Relaxed structures from a DFT study of these cases, among others:
- the reaction Al(NMe2)* + F* + HNMe2(g) → Al(NMe2)2* + HF(g) at the added Al atom (originally bonded to 5 F) on α-AlF3(01-12) with one added AlF3 unit
- the reaction Al(NMe2)2* + F* → AlF(NMe2)2(g) at the added Al atom (originally bonded to 5 F) on α-AlF3(01-12) with one added AlF3 unit
- the reaction Al* + 3 F* → AlF3(g) at the added Al atom (originally bonded to 5 F) on α-AlF3(01-12) with one added AlF3 unit
- the reaction Al* + 3 F* + 2 HNMe2(g) → AlF(NMe2)2(g) + 2 HF(g) at the added Al atom (originally bonded to 5 F) on α-AlF3(01-12) with one added AlF3 unit
- the etch reaction AlF3(s) + 2 HNMe2(g) → AlF(NMe2)2(g) + 2 HF(g) of bulk AlF3 (R-3c)
- gaseous AlF(NMe2)2
- the reaction Al(NMe2)* + F* + Ga(NMe2)3(g) → Al(NMe2)2* + GaF(NMe2)2(g) at the added Al atom (originally bonded to 5 F) on α-AlF3(01-12) with one added AlF3 unit
- the reaction Al* + 3 F* + 2 Ga(NMe2)3(g) → AlF(NMe2)2(g) + 2 GaF(NMe2)2(g) at the added Al atom (originally bonded to 5 F) on α-AlF3(01-12) with one added AlF3 unit

They can include metastable forms and reference structures, such as a clean host or a free molecule. Learned potentials proposed many of the starting structures, and made any amorphous part.

A slab (Al49C4F145H12N2), relaxed in r2SCAN+rVV10 with the first 56 atoms held:
212
Lattice="13.872 0 0 0.5614 13.8607 0 0 0 32.5" pbc="T T F"
F 6.68 0.451 6
F 13.616 0.451 6.001
F 3.353 3.916 6
F 10.285 3.914 6.001
F 6.958 7.379 6.001
F 13.898 7.383 6
F 3.633 10.847 6
F 10.57 10.849 6.001
F 1.965 0.369 7.363
F 8.901 0.369 7.363
F 3.991 1.794 7.396
F 10.927 1.794 7.397
F 5.574 3.834 7.363
F 12.509 3.834 7.362
F 0.663 5.26 7.395
F 7.6 5.259 7.396
F 2.246 7.3 7.363
F 9.181 7.299 7.362
F 4.272 8.725 7.396
F 11.207 8.725 7.395
F 5.854 10.765 7.363
F 12.791 10.765 7.363
F 0.944 12.19 7.396
F 7.88 12.19 7.396
Al 0.153 0.141 7.579
Al 7.089 0.141 7.579
Al 3.762 3.606 7.579
Al 10.697 3.606 7.58
Al 0.434 7.072 7.579
Al 7.37 7.071 7.579
Al 4.042 10.536 7.579
Al 10.978 10.537 7.579
Al 3.605 0.18 7.966
Al 10.541 0.18 7.967
Al 0.277 3.646 7.966
Al 7.214 3.645 7.967
Al 3.886 7.111 7.966
Al 10.822 7.111 7.965
Al 0.559 10.576 7.966
Al 7.494 10.576 7.966
F 6.93 1.913 8.076
F 13.866 1.913 8.076
F 2.002 3.298 8.083
F 8.938 3.297 8.086
F 3.603 5.378 8.076
F 10.539 5.378 8.075
F 5.611 6.763 8.085
F 12.546 6.763 8.082
F 7.211 8.843 8.075
F 14.147 8.843 8.077
F 2.283 10.227 8.084
F 9.219 10.228 8.083
F 3.883 12.308 8.076
F 10.819 12.308 8.077
F 5.891 13.693 8.084
F 12.827 13.693 8.084
F 11.044 3.349 9.422
F 0.812 6.836 9.407
F 7.742 6.803 9.427
F 4.423 10.25 9.413
F 11.353 10.275 9.43
F 8.046 13.73 9.42
F 4.097 3.348 9.458
F 1.081 13.777 9.461
F 3.306 0.604 9.613
F 10.257 0.604 9.624
F 13.875 4.032 9.612
F 6.938 4.066 9.622
F 3.561 7.521 9.614
F 10.491 7.543 9.61
F 7.184 10.994 9.618
F 14.114 10.963 9.622
F 5.481 0.585 10.858
F 7.651 2.01 10.896
F 4.263 5.46 10.899
F 11.195 5.496 10.883
F 5.722 7.512 10.871
F 12.65 7.584 10.87
F 0.947 8.942 10.94
F 7.871 8.937 10.895
F 2.406 10.969 10.877
F 9.344 10.997 10.891
F 4.575 12.383 10.851
F 11.507 12.415 10.894
F 12.413 0.616 10.951
F 2.126 4.059 11.047
F 9.067 4.086 10.952
Al 7.228 0.271 11.133
F 0.681 2.022 11.058
Al 10.807 3.746 11.144
Al 0.529 7.218 11.122
Al 7.468 7.196 11.143
Al 4.159 10.653 11.122
Al 11.099 10.681 11.148
Al 0.294 0.259 11.225
Al 3.899 3.716 11.216
Al 3.767 0.254 11.337
Al 0.377 3.775 11.349
Al 4.004 7.185 11.343
Al 10.94 7.228 11.34
Al 10.697 0.287 11.367
Al 7.354 3.735 11.375
Al 0.692 10.669 11.372
Al 7.631 10.668 11.354
F 12.502 3.394 11.529
F 13.951 5.547 11.474
F 3.509 2.005 11.641
F 10.405 2.049 11.628
F 5.633 3.355 11.567
F 7.084 5.5 11.626
F 2.243 6.87 11.6
F 9.187 6.89 11.613
F 3.771 8.954 11.604
F 10.682 8.988 11.619
F 5.877 10.34 11.614
F 12.807 10.338 11.633
F 7.391 12.432 11.622
F 14.308 12.405 11.59
F 2.589 13.764 11.595
F 9.502 13.8 11.614
F 6.92 0.741 12.869
F 10.624 4.219 12.914
F 7.135 7.647 12.889
F 14.076 7.565 12.901
F 3.837 11.105 12.855
F 10.799 11.159 12.894
F 0.05 0.515 12.983
F 3.814 4.147 12.959
F 4.768 13.79 13.032
F 11.076 0.012 13.09
F 7.694 3.498 13.124
F 0.456 3.841 13.093
F 4.395 6.919 13.057
F 11.322 6.963 13.061
F 1.063 10.425 13.114
F 8.024 10.372 13.076
F 2.216 0.646 14.337
F 2.339 7.538 14.333
F 9.08 0.633 14.425
F 4.346 2.03 14.415
F 11.223 2.179 14.392
F 9.273 7.6 14.366
F 4.527 9.021 14.392
F 11.452 9.1 14.398
F 6.002 10.978 14.398
F 8.196 12.51 14.375
Al 7.347 0.385 14.5
F 7.839 5.606 14.539
Al 7.534 7.34 14.541
Al 4.258 10.749 14.485
Al 11.192 10.84 14.546
F 12.943 11.037 14.525
F 2.22 3.399 14.562
Al 10.893 3.9 14.59
F 5.718 4.066 14.647
Al 0.605 7.349 14.563
F 1.288 12.513 14.592
Al 0.454 0.411 14.748
F 13.9 2.134 14.714
Al 3.964 3.774 14.728
F 0.873 5.622 14.849
Al 3.928 0.332 14.861
Al 10.86 0.42 14.913
Al 0.523 3.813 14.93
Al 4.094 7.274 14.872
Al 11.021 7.367 14.879
Al 7.767 10.78 14.902
Al 7.473 3.832 14.999
F 12.596 4.192 14.967
Al 0.849 10.792 14.981
F 9.281 3.524 15.118
F 3.733 5.51 15.083
F 10.658 5.581 15.093
F 5.902 7.01 15.114
F 12.818 7.061 15.101
F 2.656 10.436 15.124
F 9.563 10.49 15.127
F 4.147 12.41 15.054
F 6.285 13.853 15.066
F 12.615 0.069 15.15
F 7.191 2.006 15.156
F 0.517 8.98 15.164
F 7.434 8.983 15.17
F 11.055 12.479 15.162
F 1.019 0.813 16.439
F 3.745 7.698 16.449
F 10.554 0.893 16.487
F 3.599 3.323 16.456
F 10.724 7.775 16.468
F 7.442 11.256 16.469
F 7.309 4.159 16.624
F 0.6 11.105 16.599
N 3.639 0.697 16.753
N 0.863 3.532 16.811
H 5.394 1.942 16.903
H 13.028 2.248 17.04
Al 2.27 2.103 17.07
H 2.22 5.177 17.051
H 2.866 12.902 17.118
C 4.895 1.144 17.443
H 5.579 0.299 17.543
C 13.508 3.087 17.539
C 1.342 4.751 17.529
C 3.759 13.355 17.536
H 12.795 3.914 17.61
H 0.549 5.506 17.554
H 4.562 12.614 17.555
H 4.655 1.506 18.444
H 13.766 2.781 18.555
H 1.597 4.5 18.56
H 3.547 13.652 18.565
F 2.268 2.115 18.732

A slab (Al49C4F145H12N2), relaxed in r2SCAN+rVV10 with the first 56 atoms held:
212
Lattice="13.872 0 0 0.5614 13.8607 0 0 0 32.5" pbc="T T F"
F 6.68 0.451 6
F 13.616 0.451 6.001
F 3.353 3.916 6
F 10.285 3.914 6.001
F 6.958 7.379 6.001
F 13.898 7.383 6
F 3.633 10.847 6
F 10.57 10.849 6.001
F 1.965 0.369 7.363
F 8.901 0.369 7.363
F 3.991 1.794 7.396
F 10.927 1.794 7.397
F 5.574 3.834 7.363
F 12.509 3.834 7.362
F 0.663 5.26 7.395
F 7.6 5.259 7.396
F 2.246 7.3 7.363
F 9.181 7.299 7.362
F 4.272 8.725 7.396
F 11.207 8.725 7.395
F 5.854 10.765 7.363
F 12.791 10.765 7.363
F 0.944 12.19 7.396
F 7.88 12.19 7.396
Al 0.153 0.141 7.579
Al 7.089 0.141 7.579
Al 3.762 3.606 7.579
Al 10.697 3.606 7.58
Al 0.434 7.072 7.579
Al 7.37 7.071 7.579
Al 4.042 10.536 7.579
Al 10.978 10.537 7.579
Al 3.605 0.18 7.966
Al 10.541 0.18 7.967
Al 0.277 3.646 7.966
Al 7.214 3.645 7.967
Al 3.886 7.111 7.966
Al 10.822 7.111 7.965
Al 0.559 10.576 7.966
Al 7.494 10.576 7.966
F 6.93 1.913 8.076
F 13.866 1.913 8.076
F 2.002 3.298 8.083
F 8.938 3.297 8.086
F 3.603 5.378 8.076
F 10.539 5.378 8.075
F 5.611 6.763 8.085
F 12.546 6.763 8.082
F 7.211 8.843 8.075
F 14.147 8.843 8.077
F 2.283 10.227 8.084
F 9.219 10.228 8.083
F 3.883 12.308 8.076
F 10.819 12.308 8.077
F 5.891 13.693 8.084
F 12.827 13.693 8.084
F 11.046 3.35 9.423
F 0.811 6.833 9.408
F 7.743 6.806 9.427
F 4.419 10.248 9.416
F 11.351 10.275 9.43
F 8.046 13.733 9.422
F 4.101 3.349 9.457
F 1.079 13.774 9.458
F 3.293 0.621 9.6
F 10.251 0.602 9.624
F 13.876 4.031 9.613
F 6.941 4.063 9.624
F 3.563 7.525 9.615
F 10.494 7.542 9.611
F 7.183 10.994 9.618
F 14.117 10.962 9.622
F 5.48 0.59 10.842
F 4.567 12.383 10.824
F 12.407 0.612 10.941
F 7.649 2.01 10.905
F 4.267 5.465 10.893
F 11.198 5.495 10.887
F 5.724 7.517 10.872
F 12.653 7.579 10.874
F 0.948 8.938 10.938
F 7.87 8.943 10.9
F 2.407 10.969 10.886
F 9.341 10.999 10.893
F 11.503 12.415 10.895
F 2.129 4.053 11.038
F 9.07 4.087 10.954
Al 7.226 0.275 11.14
F 0.681 2.018 11.051
Al 10.811 3.746 11.147
Al 0.533 7.214 11.125
Al 7.47 7.199 11.144
Al 4.158 10.654 11.129
Al 11.096 10.681 11.149
Al 0.287 0.256 11.221
Al 3.902 3.721 11.216
Al 3.762 0.254 11.297
Al 4.008 7.188 11.346
Al 10.942 7.228 11.343
Al 10.693 0.287 11.368
Al 7.358 3.737 11.381
Al 0.382 3.77 11.351
Al 0.691 10.665 11.374
Al 7.628 10.674 11.357
F 12.507 3.393 11.533
F 13.958 5.541 11.482
F 3.514 1.999 11.636
F 10.407 2.049 11.627
F 5.634 3.36 11.573
F 7.086 5.502 11.626
F 2.248 6.869 11.6
F 9.189 6.892 11.614
F 3.772 8.958 11.612
F 10.682 8.988 11.618
F 5.874 10.348 11.617
F 12.805 10.337 11.631
F 7.384 12.438 11.62
F 14.308 12.402 11.59
F 2.589 13.763 11.581
F 9.498 13.803 11.62
F 6.909 0.738 12.886
F 10.633 4.217 12.917
F 14.084 7.559 12.903
F 7.14 7.652 12.887
F 3.847 11.121 12.872
F 10.794 11.157 12.893
F 0.024 0.518 12.972
F 3.805 4.171 12.95
F 4.804 13.736 12.976
F 11.068 0.01 13.091
F 7.707 3.492 13.124
F 0.475 3.823 13.097
F 4.401 6.931 13.062
F 11.323 6.968 13.064
F 1.07 10.413 13.11
F 8.009 10.396 13.084
F 2.207 0.634 14.205
F 4.355 2.039 14.271
F 2.346 7.529 14.34
F 9.069 0.627 14.447
F 11.228 2.173 14.386
F 9.279 7.604 14.38
F 4.516 9.041 14.424
F 11.451 9.1 14.416
F 5.988 11.005 14.431
F 8.149 12.53 14.416
Al 7.328 0.407 14.531
F 7.848 5.61 14.51
Al 7.539 7.342 14.54
Al 4.247 10.778 14.517
Al 11.191 10.841 14.544
F 12.941 11.037 14.487
F 2.245 3.393 14.578
Al 10.905 3.895 14.593
F 5.736 4.067 14.629
Al 0.612 7.342 14.567
F 1.288 12.504 14.565
Al 3.922 0.343 14.702
Al 0.469 0.397 14.731
F 13.924 2.12 14.73
Al 3.99 3.763 14.715
Al 10.865 0.418 14.917
Al 0.544 3.8 14.937
F 0.879 5.612 14.857
Al 4.1 7.273 14.882
Al 11.026 7.364 14.888
Al 7.759 10.784 14.92
Al 7.486 3.846 15.004
F 12.611 4.174 14.98
Al 0.837 10.792 14.975
F 5.68 0.061 15.105
F 12.627 0.068 15.149
F 9.291 3.525 15.122
F 3.751 5.498 15.089
F 10.674 5.576 15.092
F 5.908 7.011 15.115
F 12.826 7.056 15.102
F 2.645 10.458 15.143
F 9.559 10.501 15.115
F 4.135 12.456 15.098
F 7.193 2.028 15.185
F 0.522 8.977 15.16
F 7.427 8.987 15.157
F 11.064 12.478 15.168
F 3.52 0.841 16.331
F 1.103 0.761 16.41
F 3.684 3.253 16.441
F 10.574 0.901 16.49
F 3.744 7.677 16.462
F 10.735 7.759 16.481
F 7.46 11.218 16.499
F 7.328 4.225 16.617
F 0.545 11.11 16.583
N 0.907 3.505 16.811
Al 2.319 2.074 17.064
H 13.088 2.206 17.065
H 2.276 5.14 17.054
C 1.4 4.712 17.536
C 13.568 3.049 17.557
H 12.848 3.869 17.64
H 0.612 5.471 17.58
H 13.851 2.747 18.568
H 1.662 4.444 18.562
N 2.513 1.864 18.812
H 1.13 0.279 18.958
H 4.012 3.332 19.02
C 1.866 0.808 19.566
C 3.52 2.548 19.599
H 2.589 0.062 19.93
H 4.303 1.861 19.951
H 1.344 1.205 20.45
H 3.08 3.019 20.491

A slab (Al49C4F145H12N2), relaxed in r2SCAN+rVV10 with the first 56 atoms held:
212
Lattice="13.872 0 0 0.5614 13.8607 0 0 0 32.5" pbc="T T F"
F 6.68 0.451 6
F 13.616 0.451 6.001
F 3.353 3.916 6
F 10.285 3.914 6.001
F 6.958 7.379 6.001
F 13.898 7.383 6
F 3.633 10.847 6
F 10.57 10.849 6.001
F 1.965 0.369 7.363
F 8.901 0.369 7.363
F 3.991 1.794 7.396
F 10.927 1.794 7.397
F 5.574 3.834 7.363
F 12.509 3.834 7.362
F 0.663 5.26 7.395
F 7.6 5.259 7.396
F 2.246 7.3 7.363
F 9.181 7.299 7.362
F 4.272 8.725 7.396
F 11.207 8.725 7.395
F 5.854 10.765 7.363
F 12.791 10.765 7.363
F 0.944 12.19 7.396
F 7.88 12.19 7.396
Al 0.153 0.141 7.579
Al 7.089 0.141 7.579
Al 3.762 3.606 7.579
Al 10.697 3.606 7.58
Al 0.434 7.072 7.579
Al 7.37 7.071 7.579
Al 4.042 10.536 7.579
Al 10.978 10.537 7.579
Al 3.605 0.18 7.966
Al 10.541 0.18 7.967
Al 0.277 3.646 7.966
Al 7.214 3.645 7.967
Al 3.886 7.111 7.966
Al 10.822 7.111 7.965
Al 0.559 10.576 7.966
Al 7.494 10.576 7.966
F 6.93 1.913 8.076
F 13.866 1.913 8.076
F 2.002 3.298 8.083
F 8.938 3.297 8.086
F 3.603 5.378 8.076
F 10.539 5.378 8.075
F 5.611 6.763 8.085
F 12.546 6.763 8.082
F 7.211 8.843 8.075
F 14.147 8.843 8.077
F 2.283 10.227 8.084
F 9.219 10.228 8.083
F 3.883 12.308 8.076
F 10.819 12.308 8.077
F 5.891 13.693 8.084
F 12.827 13.693 8.084
F 11.085 3.33 9.413
F 0.809 6.807 9.425
F 7.747 6.82 9.419
F 4.415 10.267 9.428
F 11.356 10.269 9.43
F 1.055 13.737 9.416
F 7.993 13.754 9.443
F 4.122 3.364 9.463
F 3.336 0.626 9.604
F 10.282 0.606 9.618
F 6.887 4.041 9.612
F 13.85 4.077 9.616
F 3.577 7.52 9.622
F 10.506 7.536 9.614
F 7.193 10.959 9.626
F 14.122 10.998 9.619
F 9.067 4.061 10.832
F 0.658 2.018 10.879
F 2.131 4.076 10.939
F 4.274 5.481 10.943
F 11.213 5.475 10.87
F 5.732 7.55 10.898
F 12.668 7.529 10.874
F 0.947 8.948 10.886
F 7.893 8.93 10.941
F 2.412 11 10.903
F 9.353 10.973 10.901
F 4.569 12.403 10.868
F 11.543 12.397 10.907
F 5.463 0.587 11.039
F 12.4 0.615 10.966
F 7.612 2.004 10.957
Al 0.27 0.275 11.139
Al 10.81 3.733 11.121
Al 0.546 7.208 11.142
Al 7.482 7.198 11.14
Al 7.237 0.244 11.194
Al 3.883 3.74 11.223
Al 4.167 10.669 11.15
Al 11.105 10.664 11.151
Al 3.719 0.273 11.322
Al 7.352 3.75 11.336
Al 10.957 7.2 11.345
Al 10.685 0.268 11.37
Al 0.412 3.75 11.352
Al 4.016 7.212 11.364
Al 0.695 10.676 11.355
Al 7.636 10.658 11.38
F 7.069 5.514 11.546
F 9.532 13.728 11.521
F 2.529 13.774 11.489
F 3.466 2.026 11.611
F 10.413 2.037 11.617
F 5.613 3.402 11.635
F 12.525 3.416 11.596
F 14.021 5.515 11.617
F 2.257 6.894 11.621
F 9.205 6.864 11.605
F 3.758 8.978 11.618
F 10.713 8.961 11.626
F 5.878 10.33 11.627
F 12.818 10.331 11.623
F 7.372 12.397 11.601
F 14.299 12.436 11.625
F 7.175 0.551 12.93
F 0.117 0.735 12.913
F 10.504 4.199 12.855
F 7.182 7.567 12.912
F 14.095 7.683 12.883
F 3.881 11.137 12.904
F 10.789 11.125 12.897
F 7.815 3.706 13.042
F 3.627 4.156 12.979
F 10.996 0.025 13.12
F 0.776 3.476 13.068
F 11.356 6.917 13.067
F 4.386 6.965 13.087
F 1.085 10.396 13.078
F 8.011 10.411 13.118
F 4.361 13.784 13.052
F 4.194 2.061 14.241
F 12.644 4.117 14.378
F 5.759 4.25 14.401
F 0.912 5.626 14.42
F 9.321 7.523 14.354
F 2.364 7.596 14.443
F 4.524 9.073 14.442
F 11.483 9.058 14.426
F 12.939 11.031 14.423
F 1.26 12.541 14.375
F 11.211 2.134 14.474
Al 10.913 3.865 14.496
Al 0.626 7.359 14.531
Al 11.196 10.8 14.543
F 6.012 11.006 14.501
Al 0.386 0.406 14.588
F 6.939 2.126 14.623
Al 7.58 7.336 14.572
Al 4.267 10.808 14.559
F 8.248 12.491 14.604
F 6.166 13.729 14.603
Al 7.299 0.368 14.725
F 9.048 0.693 14.674
Al 4.016 3.821 14.716
Al 3.924 0.353 14.814
F 7.871 5.61 14.845
F 2.125 0.615 14.921
Al 7.451 3.815 14.881
Al 0.534 3.872 14.894
Al 4.121 7.318 14.917
Al 11.075 7.309 14.893
Al 0.834 10.802 14.902
Al 10.817 0.385 14.986
F 9.264 3.52 15.034
Al 7.788 10.777 14.989
F 12.627 0.041 15.085
F 0.181 2.069 15.112
F 2.293 3.527 15.081
F 3.794 5.549 15.135
F 10.765 5.498 15.13
F 5.93 7.045 15.103
F 12.872 7.026 15.12
F 0.498 9.007 15.15
F 2.628 10.489 15.112
F 7.489 8.964 15.173
F 9.592 10.436 15.151
F 4.129 12.449 15.23
F 11.069 12.441 15.174
F 4.365 0.877 16.432
F 4.537 3.29 16.363
F 6.929 0.732 16.494
F 0.199 4.277 16.477
F 3.872 7.729 16.516
F 10.72 7.697 16.474
F 0.552 11.276 16.474
F 10.692 0.791 16.6
F 7.471 11.09 16.593
N 7.127 3.541 16.775
H 5.8 5.219 16.945
Al 5.757 2.084 17.077
H 8.784 2.211 17.121
C 8.331 3.103 17.547
C 6.644 4.772 17.464
H 7.453 5.508 17.528
H 9.08 3.9 17.569
H 6.336 4.529 18.484
H 8.034 2.889 18.576
N 5.549 1.937 18.83
H 4 3.361 18.956
H 6.993 0.42 19.072
C 6.208 0.928 19.636
C 4.49 2.598 19.565
H 3.715 1.892 19.897
H 5.504 0.16 19.988
H 6.673 1.372 20.529
H 4.879 3.094 20.467

A slab (Al49C4F145H12N2), relaxed in r2SCAN+rVV10 with the first 56 atoms held:
212
Lattice="13.872 0 0 0.5614 13.8607 0 0 0 32.5" pbc="T T F"
F 6.68 0.451 6
F 13.616 0.451 6.001
F 3.353 3.916 6
F 10.285 3.914 6.001
F 6.958 7.379 6.001
F 13.898 7.383 6
F 3.633 10.847 6
F 10.57 10.849 6.001
F 1.965 0.369 7.363
F 8.901 0.369 7.363
F 3.991 1.794 7.396
F 10.927 1.794 7.397
F 5.574 3.834 7.363
F 12.509 3.834 7.362
F 0.663 5.26 7.395
F 7.6 5.259 7.396
F 2.246 7.3 7.363
F 9.181 7.299 7.362
F 4.272 8.725 7.396
F 11.207 8.725 7.395
F 5.854 10.765 7.363
F 12.791 10.765 7.363
F 0.944 12.19 7.396
F 7.88 12.19 7.396
Al 0.153 0.141 7.579
Al 7.089 0.141 7.579
Al 3.762 3.606 7.579
Al 10.697 3.606 7.58
Al 0.434 7.072 7.579
Al 7.37 7.071 7.579
Al 4.042 10.536 7.579
Al 10.978 10.537 7.579
Al 3.605 0.18 7.966
Al 10.541 0.18 7.967
Al 0.277 3.646 7.966
Al 7.214 3.645 7.967
Al 3.886 7.111 7.966
Al 10.822 7.111 7.965
Al 0.559 10.576 7.966
Al 7.494 10.576 7.966
F 6.93 1.913 8.076
F 13.866 1.913 8.076
F 2.002 3.298 8.083
F 8.938 3.297 8.086
F 3.603 5.378 8.076
F 10.539 5.378 8.075
F 5.611 6.763 8.085
F 12.546 6.763 8.082
F 7.211 8.843 8.075
F 14.147 8.843 8.077
F 2.283 10.227 8.084
F 9.219 10.228 8.083
F 3.883 12.308 8.076
F 10.819 12.308 8.077
F 5.891 13.693 8.084
F 12.827 13.693 8.084
F 11.031 3.351 9.422
F 0.813 6.837 9.403
F 7.743 6.804 9.426
F 4.417 10.253 9.419
F 11.351 10.272 9.427
F 8.042 13.733 9.422
F 4.089 3.345 9.453
F 1.072 13.789 9.486
F 3.297 0.612 9.607
F 10.262 0.604 9.625
F 13.901 4.016 9.614
F 6.959 4.066 9.624
F 3.561 7.534 9.611
F 10.495 7.537 9.611
F 7.177 10.993 9.618
F 14.117 10.96 9.623
F 4.57 12.383 10.841
F 5.479 0.588 10.853
F 7.658 2.007 10.906
F 4.264 5.466 10.865
F 11.199 5.49 10.894
F 5.723 7.518 10.866
F 12.652 7.579 10.878
F 7.867 8.94 10.898
F 2.403 10.968 10.887
F 9.336 10.995 10.883
F 11.502 12.411 10.889
F 12.413 0.611 10.983
F 9.077 4.093 10.988
F 0.943 8.933 10.951
Al 7.225 0.273 11.14
F 0.693 2.017 11.11
F 2.125 4.051 11.098
Al 0.532 7.208 11.122
Al 7.468 7.196 11.143
Al 4.154 10.655 11.134
Al 11.091 10.678 11.143
Al 3.91 3.722 11.206
Al 10.813 3.738 11.154
Al 0.291 0.252 11.273
Al 3.763 0.255 11.314
Al 4.007 7.189 11.338
Al 10.94 7.223 11.343
Al 10.691 0.282 11.368
Al 7.362 3.733 11.383
Al 0.372 3.765 11.356
F 13.95 5.534 11.448
Al 0.688 10.662 11.373
Al 7.623 10.671 11.355
F 5.642 3.344 11.543
F 12.507 3.36 11.483
F 3.518 2.005 11.64
F 10.398 2.044 11.634
F 7.08 5.498 11.627
F 2.248 6.862 11.591
F 9.186 6.888 11.611
F 3.767 8.958 11.611
F 10.678 8.984 11.613
F 5.869 10.346 11.621
F 12.801 10.334 11.629
F 7.382 12.435 11.62
F 14.307 12.394 11.607
F 2.597 13.76 11.604
F 9.494 13.795 11.613
F 6.899 0.734 12.888
F 3.877 4.201 12.926
F 10.714 4.197 12.94
F 14.087 7.498 12.909
F 7.141 7.651 12.885
F 3.835 11.127 12.881
F 10.772 11.147 12.882
F 0.068 0.49 13.033
F 4.404 6.932 13.049
F 4.781 13.747 13.007
F 7.7 3.483 13.126
F 0.331 3.884 13.12
F 11.317 6.964 13.062
F 1.079 10.399 13.106
F 8.003 10.395 13.082
F 11.609 13.854 13.086
F 2.208 0.615 14.348
F 4.346 2.038 14.271
F 2.337 7.489 14.329
F 9.062 0.627 14.415
F 11.249 2.155 14.403
F 2.233 3.43 14.425
F 9.278 7.59 14.383
F 4.496 9.041 14.398
F 11.448 9.088 14.414
F 5.981 10.992 14.431
F 12.925 11.029 14.427
F 8.14 12.528 14.422
Al 7.326 0.407 14.531
F 7.849 5.604 14.5
Al 7.537 7.335 14.537
Al 4.237 10.775 14.522
Al 11.179 10.826 14.531
Al 10.94 3.874 14.629
F 5.744 4.06 14.643
Al 0.612 7.302 14.579
F 1.268 12.467 14.619
Al 3.988 3.783 14.677
Al 3.934 0.357 14.751
F 0.086 2.115 14.763
Al 0.457 0.37 14.863
Al 10.838 0.398 14.903
Al 0.563 3.791 14.906
Al 4.098 7.273 14.874
Al 11.025 7.354 14.888
Al 7.752 10.776 14.918
Al 7.495 3.843 15.004
F 0.877 5.584 14.98
Al 0.809 10.756 14.952
F 12.577 0.029 15.115
F 5.686 0.068 15.131
F 9.307 3.517 15.108
F 3.751 5.51 15.069
F 10.703 5.561 15.088
F 5.905 7.01 15.108
F 12.82 7.032 15.092
F 0.519 8.945 15.123
F 9.548 10.483 15.108
F 4.162 12.453 15.132
F 7.203 2.024 15.192
F 12.635 4.112 15.163
F 7.424 8.979 15.154
F 2.635 10.463 15.169
F 11.038 12.456 15.162
F 3.583 0.877 16.417
F 3.638 3.287 16.351
F 3.748 7.713 16.445
F 10.518 0.861 16.478
F 10.733 7.749 16.48
F 7.451 11.211 16.498
F 1.114 3.471 16.582
F 7.368 4.228 16.617
F 14.286 10.98 16.559
N 0.94 0.71 16.749
H 13.096 1.978 17.03
H 2.796 12.872 16.97
Al 2.344 2.11 17.096
C 13.604 1.151 17.52
C 1.986 13.365 17.497
H 12.893 0.331 17.613
H 1.174 12.651 17.614
H 13.905 1.466 18.523
H 2.34 13.663 18.487
N 2.586 2.289 18.841
H 4.064 0.79 18.979
H 1.228 3.883 19.077
C 3.611 1.579 19.583
C 2.003 3.353 19.634
H 4.419 2.249 19.908
H 2.754 4.096 19.941
H 3.197 1.107 20.486
H 1.54 2.961 20.551
